Relaxed structures from a DFT study of N on O's site in amorphous In-Ga-Zn oxide (In:Ga:Zn = 5:1:3)

They can include metastable forms and reference structures, such as a clean host or a free molecule. Learned potentials proposed many of the starting structures, and made any amorphous part.

A periodic cell (Ga8In40NO95Zn24, charge -1), relaxed in HSE06:
168
Lattice="12.9704 0 0 0 12.9704 0 0 0 12.9704" pbc="T T T"
O 10.774 7.044 0.015
O 5.797 4.21 0.087
O 10.393 2.792 0.233
O 0.305 4.506 0.209
Zn 12.187 11.191 0.424
In 11.135 4.939 0.523
O 10.499 10.088 0.5
Zn 4.1 4.361 0.913
O 2.978 6.022 0.974
O 11.088 12.796 0.978
O 2.307 0.664 1.117
O 7.616 1.419 1.097
In 1.165 2.707 1.101
In 4.1 7.805 1.12
Zn 4.351 0.699 1.166
In 7.491 4.465 1.151
O 5.88 8.952 1.218
In 2.813 11.125 1.257
O 2.592 9.108 1.502
O 4.755 11.772 1.481
Zn 7.527 7.895 1.615
Zn 9.333 2.151 1.711
O 0.705 11.207 1.739
In 6.563 10.754 1.963
In 0.568 9.004 2.109
Ga 10.176 9.831 2.225
O 7.322 6.174 2.314
O 10.515 5.344 2.492
O 12.953 1.762 2.638
O 8.432 9.325 2.647
O 8.09 3.436 2.775
O 4.467 4.417 2.807
O 0.649 7.009 2.784
In 11.447 0.224 2.895
O 4.922 1.355 2.932
O 1.866 3.79 2.863
In 1.446 0.176 3.038
Zn 6.956 1.623 2.992
O 11.531 8.853 3.033
O 7.001 12.428 3.049
In 2.391 5.841 3.064
O 4.302 7.144 3.155
O 9.8 1.29 3.413
Zn 5.726 5.731 3.425
O 10.356 11.289 3.382
O 2.951 11.788 3.449
In 11.764 6.52 3.723
In 3.69 2.8 3.823
In 4.925 12.373 3.873
O 5.55 10.323 3.999
In 8.888 5.043 4.061
O 12.826 12.402 4.245
In 8.665 12.485 4.214
O 0.842 9.658 4.318
In 0.501 2.964 4.442
O 2.15 1.544 4.468
In 4.784 8.485 4.644
O 12.343 4.679 4.681
In 8.651 8.843 4.709
In 11.897 10.434 4.718
O 9.732 6.948 4.798
O 6.807 5.212 4.902
O 7.428 1.327 4.981
Zn 2.246 10.925 4.993
O 2.236 6.274 5.141
O 6.811 8.122 5.144
O 8.089 10.805 5.44
In 1.378 8.097 5.548
In 9.975 1.928 5.573
O 4.57 3.155 5.668
O 12.472 7.167 5.723
O 3.259 9.418 5.7
O 10.125 12.819 5.673
N 9.013 3.76 5.762
O 12.132 1.968 5.853
O 10.327 9.489 5.883
Zn 6.234 10.661 5.959
O 5.15 12.413 5.979
In 6.832 3.354 6.079
O 1.545 3.668 6.245
In 0.022 0.165 6.279
In 6.629 6.598 6.528
O 4.612 7.272 6.498
Zn 10.735 7.627 6.49
O 1.924 12.16 6.483
Zn 6.762 0.447 6.64
In 0.085 5.2 6.564
O 12.345 11.171 6.697
Ga 3.171 3.065 6.849
Zn 3.216 5.979 6.777
In 9.646 11.255 6.922
Zn 3.713 12.677 7.373
O 1.548 8.807 7.532
Zn 9.463 3.913 7.588
O 6.608 2.037 7.688
O 6.656 4.873 7.651
O 5.776 9.981 7.732
O 9.918 1.859 7.846
In 3.785 9.138 7.803
O 7.91 12.243 7.836
O 3.013 1.582 7.894
In 1.033 10.822 7.933
O 11.672 4.438 8.029
O 3.52 4.52 8.031
O 1.238 6.158 8.074
O 7.796 7.446 8.105
O 0.206 0.802 8.439
O 10.862 7.572 8.358
In 11.811 2.397 8.545
O 2.985 10.973 8.689
O 10.474 11.852 8.672
Zn 5.202 4.631 8.895
Zn 6.451 8.508 8.947
O 4.928 12.786 9.023
Ga 1.713 1.597 9.166
O 4.641 7.809 9.201
In 0.631 7.894 9.19
In 9.216 0.439 9.328
Zn 5.909 1.473 9.336
Zn 1.99 4.847 9.305
Zn 7.807 5.797 9.275
In 6.586 11.387 9.258
O 9.253 4.46 9.362
Zn 9.355 8.448 9.387
In 10.988 5.847 9.603
O 0.928 3.215 9.693
O 0.206 10.08 9.701
O 7.76 9.661 10.118
O 7.321 0.219 10.307
In 11.509 11.18 10.258
O 10.698 1.82 10.394
O 4.911 2.908 10.355
O 6.246 5.363 10.352
O 9.204 6.822 10.447
O 2.197 8.435 10.495
In 3.703 11.864 10.474
O 2.573 0.899 10.695
O 12.434 7.081 10.655
Ga 3.66 7.36 10.69
O 2.79 5.707 10.848
O 5.297 10.623 10.78
O 10.557 9.37 10.896
In 9.506 3.448 11.239
Ga 6.251 3.854 11.333
O 11.318 4.547 11.278
O 9.845 12.296 11.274
O 7.621 2.655 11.421
Zn 12.913 3.46 11.403
Zn 1.357 9.837 11.491
Ga 3.765 2.102 11.578
O 12.634 12.168 11.699
Ga 11.714 8.239 11.94
In 6.225 9.325 12.041
In 9.057 10.466 12.019
O 4.723 7.825 12.102
O 2.45 11.366 12.085
Zn 1.338 0.142 12.221
In 11.236 0.874 12.231
Ga 9.082 6.88 12.231
In 7.088 0.565 12.331
O 4.952 0.899 12.326
O 0.214 1.805 12.39
Zn 1.862 5.418 12.48
O 8.854 5.1 12.714
O 8.046 8.31 12.708
O 2.923 3.204 12.797
O 0.057 9.175 12.832
O 7.309 11.196 12.91
